Relaxed point defects in La3Cu3Bi4 (I-43d)

Each is one defect in a periodic cell, named by the atoms that it adds and removes. Nearby atoms may have rearranged, and its site needn't be the most stable one. Unless it was free, the lattice is the bulk crystal's, which may come from another functional.

One Bi vacancy (Bi23Cu18La18, charge +3), relaxed in r2SCAN:
59
Lattice="0 -10.0841 0 0 0 10.0841 -15.1262 -5.0421 5.0421" pbc="T T T"
Bi -0.754 -5.962 0.844
Bi -3.301 -1.706 1.695
La -6.341 -10.096 2.527
La -3.821 -5.036 2.523
Cu -1.385 -10.141 2.703
Bi -3.347 -8.361 3.333
Bi -6.771 -6.743 3.344
La -10.023 -7.597 3.765
Cu -5.022 -2.508 3.779
La -0.034 -7.541 3.917
Bi -9.278 -10.898 4.234
Bi -0.837 -4.231 4.221
Bi -11.048 -4.214 4.274
La -12.561 -11.217 4.993
Cu -7.525 -8.831 5.043
Cu -12.416 -6.446 4.961
Cu -2.54 -6.288 5.04
La -7.587 -3.772 5.036
La -2.559 -1.283 5.104
Bi -5.849 -10.9 5.863
Bi -4.248 -4.212 5.861
Cu -10.094 -12.615 6.277
La -15.098 -7.638 6.32
La -5.039 -7.559 6.331
Cu -0.005 -2.512 6.258
Bi -8.352 -6.75 6.748
Bi -11.813 -8.381 6.783
Bi -1.734 -8.383 6.757
Cu -6.313 -5.008 7.548
La -1.307 -4.998 7.535
Cu -13.879 -10.124 7.597
La -8.826 -10.086 7.554
Cu -3.782 -10.109 7.612
La -11.219 -5.083 7.586
Bi -11.86 -11.852 8.309
Bi -8.377 -3.323 8.358
Bi -1.634 -1.66 8.441
Cu -0.036 -7.374 8.69
Cu -10.043 -7.558 8.837
La -5.023 -2.535 8.86
Bi -14.302 -5.795 9.146
Bi -5.865 -9.286 9.276
Bi -4.249 -5.848 9.29
Cu -12.559 -13.882 10.062
Cu -7.533 -11.366 10.066
La -12.586 -8.831 10.068
La -2.602 -8.786 10.083
La -7.562 -6.281 10.084
Cu -2.47 -3.819 10.102
Bi -9.263 -9.28 10.869
Bi -10.902 -5.865 10.911
La -10.063 -12.598 11.309
Cu -5.058 -7.573 11.357
Bi -13.364 -11.788 11.779
Bi -6.782 -3.332 11.816
La -13.848 -5.023 12.511
Cu -11.321 -10.05 12.559
Cu -8.871 -5.054 12.627
Bi -13.445 -8.366 13.371

One Bi vacancy (Bi23Cu18La18, charge -3), loosely relaxed in r2SCAN:
59
Lattice="0 -10.0841 0 0 0 10.0841 -15.1262 -5.0421 5.0421" pbc="T T T"
Bi -0.787 -5.867 0.828
Bi -3.35 -1.69 1.739
La -6.292 -10.088 2.523
Cu -1.23 -9.972 2.483
La -3.816 -5.035 2.504
Bi -6.745 -6.758 3.319
Bi -3.386 -8.354 3.377
La -10.057 -7.582 3.757
La -0.069 -7.613 3.827
Cu -5.025 -2.51 3.801
Bi -9.286 -10.925 4.217
Bi -10.989 -4.264 4.241
Bi -0.839 -4.213 4.228
La -12.683 -11.361 4.944
Cu -7.537 -8.845 5.05
Cu -2.542 -6.26 5.035
La -7.597 -3.794 5.005
La -2.481 -1.24 5.032
Cu -12.587 -6.343 5.069
Bi -5.849 -10.91 5.88
Bi -4.253 -4.211 5.866
Cu -10.116 -12.634 6.268
La -5.036 -7.573 6.31
La -15.084 -7.368 6.357
Bi -11.785 -8.43 6.736
Bi -1.735 -8.339 6.737
Bi -8.375 -6.755 6.742
La -8.871 -10.115 7.541
La -11.394 -5.122 7.518
Cu -6.325 -5.012 7.543
Cu -13.913 -10.083 7.558
Cu -3.734 -10.096 7.592
La -1.26 -5.026 7.58
Bi -11.894 -11.874 8.3
Bi -8.404 -3.347 8.367
Bi -1.685 -1.684 8.413
Cu -10.053 -7.57 8.817
La -5.015 -2.513 8.845
Bi -5.839 -9.277 9.261
Bi -14.323 -5.826 9.272
Bi -4.23 -5.849 9.265
Cu -12.592 -13.906 10.097
Cu -7.535 -11.363 10.061
La -12.616 -8.833 10.053
La -2.331 -8.784 10.139
La -7.554 -6.31 10.079
Cu -2.47 -3.76 10.122
Bi -9.26 -9.293 10.857
Bi -10.9 -5.882 10.911
La -10.097 -12.65 11.332
Cu -4.996 -7.594 11.306
Cu -15.092 -7.555 11.383
Bi -13.395 -11.738 11.73
Bi -6.755 -3.337 11.785
Cu -11.325 -10.058 12.563
Cu -8.841 -5.045 12.625
La -13.882 -4.981 12.758
Bi -13.398 -8.39 13.42
Cu -15.064 -12.631 13.863

One Bi vacancy (Bi23Cu18La18, charge +1), relaxed in r2SCAN:
59
Lattice="0 -10.0841 0 0 0 10.0841 -15.1262 -5.0421 5.0421" pbc="T T T"
Bi -0.765 -5.934 0.828
Bi -3.327 -1.686 1.691
La -6.33 -10.091 2.522
La -3.803 -5.028 2.514
Cu -1.345 -10.089 2.628
Bi -3.35 -8.353 3.342
Bi -6.762 -6.753 3.325
La -10.041 -7.576 3.767
Cu -5.013 -2.506 3.788
La -0.035 -7.562 3.877
Bi -9.291 -10.896 4.239
Bi -10.996 -4.23 4.236
Bi -0.834 -4.23 4.218
La -12.615 -11.284 4.997
Cu -7.525 -8.828 5.045
Cu -12.487 -6.378 4.989
Cu -2.523 -6.278 5.04
La -7.58 -3.775 5.021
La -2.534 -1.269 5.074
Bi -5.845 -10.894 5.866
Bi -4.241 -4.219 5.862
Cu -10.1 -12.623 6.273
La -15.095 -7.562 6.315
La -5.026 -7.559 6.328
Cu -0.005 -2.523 6.269
Bi -8.358 -6.747 6.744
Bi -11.809 -8.376 6.757
Bi -1.72 -8.365 6.768
La -11.295 -5.076 7.549
Cu -6.318 -5.012 7.546
Cu -13.884 -10.118 7.593
La -8.83 -10.093 7.555
Cu -3.758 -10.109 7.6
La -1.264 -5.018 7.569
Bi -11.855 -11.848 8.32
Bi -8.391 -3.331 8.358
Bi -1.669 -1.693 8.413
Cu -10.057 -7.554 8.823
La -5.019 -2.536 8.835
Bi -14.313 -5.802 9.194
Bi -5.847 -9.288 9.272
Bi -4.243 -5.854 9.283
Cu -12.573 -13.888 10.079
Cu -7.537 -11.369 10.066
La -12.605 -8.821 10.069
La -2.52 -8.774 10.086
La -7.563 -6.295 10.08
Cu -2.472 -3.803 10.106
Bi -9.272 -9.28 10.869
Bi -10.909 -5.87 10.906
La -10.079 -12.609 11.345
Cu -5.047 -7.577 11.341
Bi -13.387 -11.787 11.785
Bi -6.765 -3.334 11.807
Cu -11.338 -10.057 12.566
Cu -8.856 -5.053 12.633
La -13.882 -5.024 12.591
Bi -13.438 -8.369 13.398
Cu -15.112 -12.541 13.83

One Bi vacancy (Bi23Cu18La18, charge -1), relaxed in r2SCAN:
59
Lattice="0 -10.0841 0 0 0 10.0841 -15.1262 -5.0421 5.0421" pbc="T T T"
Bi -0.758 -5.923 0.823
Bi -3.343 -1.699 1.734
La -6.308 -10.093 2.529
Cu -1.258 -10.045 2.512
La -3.813 -5.032 2.52
Bi -6.751 -6.752 3.313
Bi -3.384 -8.365 3.363
La -10.052 -7.581 3.755
La -0.065 -7.609 3.818
Cu -5.017 -2.506 3.802
Bi -9.29 -10.916 4.223
Bi -11.016 -4.232 4.243
Bi -0.839 -4.225 4.226
La -12.637 -11.308 4.984
Cu -7.529 -8.833 5.046
Cu -12.523 -6.365 5.009
Cu -2.525 -6.279 5.037
La -7.582 -3.787 5.011
La -2.499 -1.253 5.056
Bi -5.849 -10.901 5.887
Bi -4.251 -4.21 5.865
Cu -10.099 -12.625 6.271
La -5.026 -7.568 6.325
La -15.102 -7.474 6.349
Bi -11.806 -8.389 6.744
Bi -8.365 -6.745 6.744
Bi -1.729 -8.359 6.761
La -8.837 -10.096 7.549
La -11.323 -5.09 7.533
Cu -6.318 -5.01 7.547
Cu -13.905 -10.106 7.591
Cu -3.736 -10.099 7.608
La -1.284 -5.021 7.576
Bi -11.877 -11.859 8.308
Bi -8.399 -3.336 8.359
Bi -1.678 -1.686 8.431
Cu -10.056 -7.559 8.818
La -5.016 -2.518 8.838
Bi -14.331 -5.832 9.227
Bi -5.835 -9.278 9.269
Bi -4.227 -5.855 9.275
Cu -12.59 -13.898 10.073
Cu -7.536 -11.365 10.063
La -12.622 -8.79 10.069
La -7.546 -6.297 10.084
Cu -2.471 -3.782 10.136
La -2.377 -8.816 10.156
Bi -9.272 -9.284 10.862
Bi -10.909 -5.871 10.905
La -10.097 -12.618 11.335
Cu -5.006 -7.588 11.319
Cu -15.116 -7.563 11.368
Bi -13.402 -11.765 11.755
Bi -6.77 -3.339 11.8
Cu -11.35 -10.055 12.562
Cu -8.863 -5.057 12.627
La -13.889 -5 12.607
Bi -13.432 -8.375 13.418
Cu -15.087 -12.561 13.814

One Bi vacancy (Bi23Cu18La18, charge +2, atomic moments summing to 0.4 μB), relaxed in r2SCAN:
59
Lattice="0 -10.0841 0 0 0 10.0841 -15.1262 -5.0421 5.0421" pbc="T T T"
Bi -0.762 -5.94 0.836
Bi -3.316 -1.7 1.689
La -6.337 -10.094 2.522
La -3.812 -5.031 2.517
Cu -1.378 -10.123 2.683
Bi -3.352 -8.354 3.336
Bi -6.766 -6.748 3.333
La -10.039 -7.582 3.768
Cu -5.017 -2.507 3.782
La -0.034 -7.549 3.899
Bi -9.285 -10.897 4.235
Bi -0.835 -4.229 4.216
Bi -11.01 -4.217 4.251
La -12.584 -11.255 4.992
Cu -7.526 -8.829 5.041
Cu -12.46 -6.393 4.982
Cu -2.53 -6.282 5.04
La -7.581 -3.773 5.026
La -2.552 -1.279 5.096
Bi -5.847 -10.895 5.862
Bi -4.245 -4.219 5.859
Cu -10.094 -12.619 6.275
La -15.1 -7.595 6.312
La -5.031 -7.559 6.328
Cu -0.003 -2.517 6.261
Bi -8.354 -6.75 6.745
Bi -11.814 -8.374 6.766
Bi -1.725 -8.37 6.767
Cu -6.315 -5.012 7.546
Cu -13.881 -10.119 7.591
La -8.826 -10.089 7.553
Cu -3.769 -10.106 7.609
La -11.246 -5.076 7.571
La -1.276 -5.017 7.555
Bi -11.857 -11.851 8.313
Bi -8.383 -3.329 8.358
Bi -1.655 -1.681 8.424
Cu -10.051 -7.557 8.828
Cu -0.01 -7.453 8.758
La -5.023 -2.535 8.838
Bi -14.306 -5.797 9.171
Bi -5.856 -9.286 9.273
Bi -4.245 -5.854 9.284
Cu -12.567 -13.885 10.073
Cu -7.534 -11.368 10.064
La -12.596 -8.83 10.067
La -2.548 -8.783 10.087
La -7.563 -6.288 10.081
Cu -2.473 -3.813 10.101
Bi -9.27 -9.282 10.867
Bi -10.906 -5.87 10.909
La -10.071 -12.605 11.323
Cu -5.051 -7.576 11.347
Bi -13.38 -11.789 11.788
Bi -6.773 -3.335 11.808
Cu -11.332 -10.054 12.562
Cu -8.864 -5.055 12.63
La -13.87 -5.017 12.561
Bi -13.441 -8.359 13.387

One Bi vacancy (Bi23Cu18La18, charge -2, atomic moments summing to 0.5 μB), relaxed in r2SCAN:
59
Lattice="0 -10.0841 0 0 0 10.0841 -15.1262 -5.0421 5.0421" pbc="T T T"
Bi -0.773 -5.886 0.83
Bi -3.343 -1.695 1.739
La -6.293 -10.091 2.525
Cu -1.23 -10.011 2.48
La -3.813 -5.038 2.514
Bi -6.749 -6.756 3.316
Bi -3.38 -8.363 3.367
La -10.06 -7.582 3.759
La -0.073 -7.616 3.816
Cu -5.019 -2.509 3.802
Bi -9.29 -10.919 4.223
Bi -11.003 -4.245 4.245
Bi -0.836 -4.222 4.23
La -12.662 -11.341 4.962
Cu -7.531 -8.84 5.048
Cu -12.562 -6.35 5.03
Cu -2.536 -6.268 5.037
La -7.589 -3.792 5.01
La -2.486 -1.243 5.042
Bi -5.849 -10.907 5.884
Bi -4.25 -4.208 5.866
Cu -10.107 -12.628 6.272
La -5.03 -7.572 6.314
La -15.099 -7.425 6.353
Bi -11.8 -8.403 6.738
Bi -1.734 -8.344 6.747
Bi -8.37 -6.748 6.743
La -8.854 -10.102 7.547
La -11.361 -5.104 7.527
Cu -6.319 -5.012 7.546
Cu -13.907 -10.096 7.577
Cu -3.733 -10.096 7.598
La -1.277 -5.022 7.58
Bi -11.884 -11.868 8.305
Bi -8.401 -3.343 8.361
Bi -1.682 -1.686 8.424
Cu -10.057 -7.563 8.818
La -5.013 -2.515 8.843
Bi -5.832 -9.279 9.267
Bi -4.229 -5.853 9.27
Bi -14.327 -5.829 9.256
Cu -12.593 -13.9 10.085
Cu -7.534 -11.366 10.064
La -12.621 -8.815 10.061
La -2.346 -8.799 10.143
La -7.548 -6.306 10.084
Cu -2.474 -3.772 10.132
Bi -9.266 -9.29 10.86
Bi -10.908 -5.877 10.906
La -10.098 -12.636 11.332
Cu -4.997 -7.593 11.313
Cu -15.104 -7.559 11.377
Bi -13.402 -11.747 11.738
Bi -6.764 -3.342 11.799
Cu -11.337 -10.058 12.562
Cu -8.857 -5.056 12.629
La -13.893 -4.98 12.679
Bi -13.415 -8.383 13.419
Cu -15.077 -12.589 13.839

One La vacancy (Bi24Cu18La17, charge -3), relaxed in r2SCAN:
59
Lattice="0 -10.0841 0 0 0 10.0841 -15.1262 -5.0421 5.0421" pbc="T T T"
Bi -0.804 -5.85 0.821
Bi -3.324 -1.693 1.703
La -6.34 -10.092 2.525
Cu -1.253 -10.057 2.494
La -3.808 -5.04 2.513
Bi -3.354 -8.376 3.313
Bi -6.761 -6.762 3.325
La -10.115 -7.544 3.804
Cu -5.018 -2.51 3.784
Bi -9.288 -10.9 4.236
Bi -0.826 -4.251 4.222
Bi -10.902 -4.237 4.289
Cu -2.491 -6.328 5.02
La -2.506 -1.26 5.036
La -12.566 -11.344 5.059
Cu -7.537 -8.833 5.063
Cu -12.593 -6.243 5.061
La -7.599 -3.774 5.05
Bi -14.307 -14.282 5.845
Bi -4.234 -4.238 5.845
Bi -5.855 -10.904 5.864
La -5.044 -7.575 6.294
La -15.075 -7.548 6.317
Cu -10.09 -12.669 6.353
Bi -1.722 -8.378 6.747
Bi -8.385 -6.734 6.718
Bi -11.819 -8.298 6.766
Cu -6.332 -5.017 7.541
Cu -13.83 -10.109 7.586
La -8.918 -10.081 7.558
Cu -3.782 -10.112 7.592
La -1.265 -5.053 7.566
Bi -11.796 -11.866 8.36
Bi -8.413 -3.344 8.393
Bi -1.704 -1.718 8.375
La -15.074 -12.637 8.817
Cu -10.076 -7.486 8.755
La -5.046 -2.532 8.844
Bi -5.88 -9.283 9.269
Bi -14.322 -5.877 9.268
Bi -4.25 -5.851 9.271
Cu -12.563 -13.945 10.03
La -12.57 -8.798 10.043
Cu -7.545 -11.366 10.054
La -2.506 -8.8 10.071
La -7.607 -6.299 10.059
Cu -2.482 -3.78 10.093
Bi -9.271 -9.266 10.874
Bi -10.876 -5.853 10.854
La -10.105 -12.633 11.34
Cu -15.117 -7.57 11.321
Cu -5.049 -7.575 11.319
Bi -13.416 -11.786 11.777
Bi -6.772 -3.339 11.804
Cu -11.361 -10.053 12.581
Cu -8.858 -5.065 12.637
La -13.819 -5.034 12.592
Bi -13.441 -8.365 13.411
Cu -15.092 -12.602 13.864

One La vacancy (Bi24Cu18La17, charge -2, atomic moments summing to 0.7 μB), relaxed in r2SCAN:
59
Lattice="0 -10.0841 0 0 0 10.0841 -15.1262 -5.0421 5.0421" pbc="T T T"
Bi -0.803 -5.841 0.821
Bi -3.325 -1.702 1.712
La -6.341 -10.093 2.524
Cu -1.258 -10.055 2.496
La -3.805 -5.04 2.518
Bi -3.352 -8.371 3.313
Bi -6.771 -6.772 3.315
La -10.114 -7.547 3.796
Cu -5.019 -2.509 3.786
Bi -9.281 -10.895 4.244
Bi -0.825 -4.254 4.232
Bi -10.897 -4.258 4.305
Cu -2.497 -6.325 5.025
La -7.597 -3.78 5.042
La -2.505 -1.258 5.036
La -12.565 -11.336 5.053
Cu -7.534 -8.823 5.063
Cu -12.597 -6.249 5.066
Bi -14.319 -14.295 5.838
Bi -4.243 -4.239 5.839
Bi -5.855 -10.897 5.856
La -15.074 -7.554 6.336
La -5.035 -7.576 6.304
Cu -10.077 -12.671 6.353
Bi -8.386 -6.739 6.728
Bi -1.721 -8.369 6.751
Bi -11.811 -8.302 6.768
Cu -6.332 -5.017 7.541
Cu -13.826 -10.113 7.588
La -8.894 -10.08 7.553
Cu -3.776 -10.107 7.59
La -1.269 -5.051 7.573
Bi -11.823 -11.912 8.322
Bi -8.395 -3.337 8.386
Bi -1.719 -1.727 8.37
La -15.096 -12.632 8.823
Cu -10.081 -7.486 8.754
La -5.044 -2.525 8.836
Bi -5.869 -9.285 9.272
Bi -14.318 -5.87 9.277
Bi -4.252 -5.847 9.276
Cu -12.573 -13.93 10.044
La -12.589 -8.786 10.034
Cu -7.539 -11.365 10.056
La -2.516 -8.791 10.067
La -7.599 -6.3 10.057
Cu -2.485 -3.775 10.098
Bi -9.294 -9.282 10.846
Bi -10.877 -5.826 10.825
Cu -15.122 -7.568 11.329
Cu -5.048 -7.574 11.322
La -10.087 -12.633 11.351
Bi -13.402 -11.796 11.795
Bi -6.766 -3.337 11.803
Cu -11.355 -10.052 12.579
Cu -8.861 -5.063 12.632
La -13.824 -5.037 12.598
Bi -13.426 -8.36 13.405
Cu -15.093 -12.597 13.866

One interstitial Bi atom (Bi25Cu18La18, charge +1), loosely relaxed in r2SCAN:
61
Lattice="0 -10.0841 0 0 0 10.0841 -15.1262 -5.0421 5.0421" pbc="T T T"
Bi -0.906 -5.837 0.869
La -0.047 -2.51 1.29
Bi -3.378 -1.681 1.712
La -6.346 -10.092 2.534
Cu -1.345 -10.08 2.512
La -3.849 -5.044 2.536
Bi -3.402 -8.391 3.334
Bi -6.77 -6.784 3.353
La -10.085 -7.846 3.626
La -0.066 -7.609 3.727
Cu -4.983 -2.48 3.784
Bi -9.322 -10.985 4.235
Bi -0.908 -4.262 4.26
Cu -2.525 -6.336 5.032
Cu -7.594 -8.862 5.06
Cu -12.632 -6.283 5.07
Bi -10.143 -5.101 5.118
La -7.356 -3.613 5.058
La -2.589 -1.25 5.068
La -12.733 -11.031 5.156
Bi -14.383 -14.32 5.869
Bi -5.882 -10.842 5.887
Bi -4.223 -4.248 5.894
Cu -10.138 -12.675 6.306
La -5.03 -7.563 6.283
Cu -0.115 -2.637 6.318
Bi -1.809 -8.361 6.768
Bi -11.886 -8.322 6.839
Bi -8.299 -6.854 6.892
La -8.948 -10.142 7.538
Cu -3.838 -10.065 7.617
Cu -6.334 -5.035 7.572
La -1.398 -5.047 7.641
Cu -13.937 -10.062 7.712
La -11.635 -5.059 7.893
Bi -8.374 -3.324 8.347
Bi -11.872 -11.815 8.363
Bi -1.839 -1.748 8.428
Cu -10.116 -7.503 8.858
Cu -0.01 -7.527 8.864
La -5.087 -2.518 8.859
Bi -5.922 -9.236 9.268
Bi -14.484 -5.893 9.312
Bi -4.294 -5.847 9.309
Cu -7.516 -11.328 10.043
La -2.544 -8.813 10.109
La -12.638 -8.739 10.104
La -7.6 -6.228 10.174
Cu -2.572 -3.777 10.156
Cu -12.718 -13.848 10.281
Bi -9.289 -9.262 10.81
Bi -10.929 -5.85 11.035
La -10.031 -12.533 11.104
Cu -5.08 -7.583 11.346
Bi -13.627 -11.644 11.691
Bi -6.81 -3.322 11.823
Cu -11.437 -10.167 12.518
La -14.246 -5.135 12.571
Cu -8.85 -5.1 12.725
Bi -13.48 -8.317 13.428
Bi -11.857 -13.416 13.489

One interstitial Bi atom (Bi25Cu18La18, charge +3), loosely relaxed in r2SCAN:
61
Lattice="0 -10.0841 0 0 0 10.0841 -15.1262 -5.0421 5.0421" pbc="T T T"
Bi -0.871 -5.841 0.848
La -0.072 -2.525 1.276
Bi -3.381 -1.69 1.683
La -6.338 -10.105 2.526
Cu -1.382 -10.096 2.524
La -3.855 -5.057 2.525
Bi -3.404 -8.384 3.318
Bi -6.753 -6.807 3.346
La -10.051 -7.871 3.58
La -0.085 -7.594 3.717
Cu -4.985 -2.487 3.771
Bi -9.353 -11.014 4.26
Bi -0.938 -4.246 4.264
Cu -2.542 -6.34 5.027
Bi -10.156 -5.085 4.955
Cu -7.577 -8.867 5.053
Cu -12.621 -6.299 5.051
La -7.352 -3.599 5.091
La -2.585 -1.252 5.068
La -12.714 -10.771 5.27
Bi -14.351 -14.351 5.898
Bi -5.862 -10.853 5.885
Bi -4.227 -4.252 5.884
Cu -10.154 -12.694 6.301
La -5.039 -7.57 6.299
Cu -0.127 -2.628 6.304
Bi -1.785 -8.357 6.759
Bi -11.855 -8.233 6.904
Bi -8.324 -6.828 6.855
La -8.94 -10.143 7.547
Cu -3.837 -10.086 7.614
La -1.391 -5.054 7.621
Cu -6.34 -5.034 7.569
Cu -13.945 -10.008 7.799
La -11.539 -5.009 7.848
Bi -11.88 -11.786 8.421
Bi -8.41 -3.337 8.372
Bi -1.828 -1.746 8.41
Cu -10.094 -7.491 8.884
La -5.082 -2.542 8.851
Bi -5.946 -9.266 9.266
Bi -14.46 -5.885 9.252
Bi -4.29 -5.864 9.289
Cu -7.549 -11.362 10.06
La -2.546 -8.811 10.082
La -12.626 -8.717 10.127
La -7.587 -6.251 10.149
Cu -2.57 -3.802 10.133
Cu -12.724 -13.859 10.203
Bi -9.304 -9.324 10.818
Bi -10.921 -5.832 11.04
La -10.046 -12.602 11.197
Cu -5.084 -7.593 11.324
Bi -13.594 -11.685 11.646
Bi -6.807 -3.337 11.826
Cu -11.447 -10.223 12.542
La -14.217 -5.165 12.481
Cu -8.79 -5.12 12.677
Bi -13.477 -8.298 13.403
Bi -12.144 -13.308 13.824
Cu -15.025 -12.582 13.903

One interstitial Bi atom (Bi25Cu18La18, charge -1), loosely relaxed in r2SCAN:
61
Lattice="0 -10.0841 0 0 0 10.0841 -15.1262 -5.0421 5.0421" pbc="T T T"
Bi -0.85 -5.973 0.731
La -0.132 -2.823 1.354
Bi -3.395 -1.747 1.736
La -6.301 -10.108 2.52
La -3.84 -5.059 2.5
Cu -1.452 -10.242 2.721
Bi -3.39 -8.408 3.303
Bi -6.715 -6.785 3.317
La -9.99 -7.567 3.73
La -0.007 -7.663 3.756
Cu -5.086 -2.541 3.781
Bi -9.225 -10.876 4.208
Bi -10.755 -4.341 4.198
Bi -0.9 -4.315 4.262
Bi -13.604 -13.098 4.666
Cu -7.52 -8.834 5.036
Cu -12.49 -6.396 5.007
Cu -2.58 -6.346 4.985
La -7.565 -3.81 5.031
La -2.627 -1.358 5.121
La -12.311 -10.522 5.234
Bi -4.314 -4.264 5.822
Bi -5.891 -10.918 5.881
Cu -10.058 -12.57 6.246
La -5.071 -7.584 6.305
Cu -0.128 -2.572 6.402
Bi -14.278 -4.95 6.537
Bi -1.854 -8.443 6.6
Bi -8.356 -6.764 6.758
Bi -11.706 -8.108 6.99
La -1.503 -4.965 7.52
La -8.808 -10.078 7.58
Cu -3.819 -10.125 7.61
La -11.196 -4.964 7.637
Cu -6.335 -5.037 7.557
Cu -13.9 -10.158 7.711
Bi -11.771 -11.806 8.379
Cu -0.472 -7.329 8.432
Bi -8.377 -3.307 8.367
Bi -1.767 -1.723 8.469
La -5.069 -2.539 8.826
Cu -9.95 -7.51 8.915
Bi -5.849 -9.296 9.288
Bi -4.262 -5.895 9.255
Bi -14.428 -6.015 9.463
Cu -7.543 -11.366 10.081
La -2.363 -8.893 10.098
La -12.609 -8.792 10.098
La -7.507 -6.304 10.079
Cu -2.584 -3.828 10.111
Cu -12.596 -13.902 10.159
Bi -9.242 -9.278 10.886
Bi -10.855 -5.858 10.923
Cu -4.988 -7.621 11.298
La -10.098 -12.603 11.351
Bi -13.44 -11.659 11.641
Bi -6.782 -3.348 11.788
Cu -11.352 -10.045 12.531
La -13.954 -5.09 12.536
Cu -8.767 -5.084 12.578
Bi -13.477 -8.292 13.393

One interstitial Bi atom (Bi25Cu18La18, charge +2, atomic moments summing to 0.7 μB), loosely relaxed in r2SCAN:
61
Lattice="0 -10.0841 0 0 0 10.0841 -15.1262 -5.0421 5.0421" pbc="T T T"
Bi -0.891 -5.834 0.854
La -0.058 -2.513 1.276
Bi -3.382 -1.686 1.697
La -6.341 -10.098 2.534
Cu -1.365 -10.085 2.513
La -3.85 -5.051 2.53
Bi -3.408 -8.385 3.327
Bi -6.761 -6.798 3.35
La -10.069 -7.855 3.607
La -0.08 -7.6 3.72
Cu -4.982 -2.486 3.779
Bi -9.34 -10.997 4.252
Bi -0.923 -4.256 4.254
Cu -2.529 -6.338 5.031
Bi -10.106 -5.095 5.036
Cu -7.588 -8.865 5.061
Cu -12.606 -6.268 5.053
La -7.342 -3.595 5.09
La -2.586 -1.253 5.062
La -12.723 -10.904 5.208
Bi -14.372 -14.333 5.883
Bi -5.869 -10.842 5.89
Bi -4.218 -4.252 5.895
Cu -10.14 -12.686 6.304
La -5.035 -7.559 6.289
Cu -0.116 -2.647 6.303
Bi -1.798 -8.356 6.766
Bi -11.869 -8.286 6.858
Bi -8.307 -6.847 6.888
La -8.948 -10.148 7.552
Cu -3.837 -10.071 7.615
La -1.384 -5.051 7.63
Cu -6.337 -5.031 7.583
Cu -13.946 -10.035 7.738
La -11.575 -5.027 7.858
Bi -11.873 -11.79 8.392
Bi -8.401 -3.332 8.374
Bi -1.84 -1.75 8.414
Cu -10.118 -7.495 8.871
La -5.087 -2.527 8.859
Bi -5.937 -9.254 9.269
Bi -14.471 -5.893 9.271
Bi -4.289 -5.853 9.299
Cu -7.542 -11.35 10.062
La -2.541 -8.81 10.094
La -12.632 -8.728 10.108
Cu -2.572 -3.786 10.142
Cu -12.724 -13.856 10.225
La -7.595 -6.24 10.168
Bi -9.298 -9.296 10.816
Bi -10.932 -5.832 11.037
La -10.056 -12.567 11.179
Cu -5.082 -7.589 11.331
Bi -13.599 -11.667 11.668
Bi -6.809 -3.329 11.83
Cu -11.444 -10.176 12.525
La -14.253 -5.163 12.51
Cu -8.817 -5.098 12.701
Bi -13.475 -8.306 13.421
Bi -12.037 -13.42 13.672
Cu -15.073 -12.582 13.9

One interstitial La atom (Bi24Cu18La19, charge +3, atomic moments summing to 1.1 μB), loosely relaxed in r2SCAN:
61
Lattice="0 -10.0841 0 0 0 10.0841 -15.1262 -5.0421 5.0421" pbc="T T T"
Bi -0.748 -5.868 0.831
Bi -3.252 -1.698 1.712
La -3.578 -5.032 2.244
Cu -1.207 -9.987 2.456
La -6.238 -10.18 2.605
Bi -6.976 -6.96 3.156
Bi -3.33 -8.301 3.281
Cu -4.945 -2.636 3.813
La -10.171 -7.546 3.901
Bi -9.331 -10.825 4.29
Bi -10.987 -4.228 4.263
Bi -0.948 -4.208 4.314
Bi -5.239 -5.252 4.892
La -2.397 -0.928 4.878
La -12.592 -11.318 5.094
Cu -7.574 -8.862 5.125
Cu -12.617 -6.312 5.111
Cu -2.583 -6.289 5.086
La -7.859 -3.555 5.075
Bi -14.281 -14.303 5.883
Bi -5.776 -11.097 5.916
Cu -0.059 -2.512 6.29
Cu -10.198 -12.554 6.389
La -15.091 -7.563 6.37
La -5.043 -7.895 6.549
La -3.553 -3.518 6.629
Bi -11.821 -8.373 6.838
Bi -1.717 -8.346 6.8
Bi -8.394 -6.756 6.786
Cu -6.336 -4.992 7.467
Cu -13.899 -10.082 7.627
La -8.884 -10.055 7.63
La -0.878 -5.199 7.642
La -11.378 -5.041 7.628
Cu -3.752 -10.301 7.682
Bi -8.432 -3.299 8.411
Bi -1.592 -1.674 8.433
Bi -11.832 -11.771 8.464
La -15.123 -12.592 8.888
Cu -10.06 -7.54 8.868
Bi -4.236 -5.797 9.121
La -5.232 -2.457 9.199
Bi -14.281 -5.834 9.293
Bi -5.905 -9.284 9.393
Cu -2.443 -3.779 9.908
La -7.586 -6.209 10.01
Cu -12.559 -13.876 10.117
La -12.618 -8.8 10.128
La -2.507 -8.819 10.104
Cu -7.654 -11.298 10.199
Bi -10.886 -5.842 10.95
Bi -9.271 -9.195 10.981
Cu -5.051 -7.569 11.332
La -10.097 -12.589 11.394
Bi -13.32 -11.825 11.829
Bi -6.824 -3.33 11.892
Cu -11.346 -10.036 12.642
La -13.83 -5.041 12.612
Cu -8.875 -5.03 12.665
Bi -13.404 -8.337 13.448
Cu -15.025 -12.677 13.918
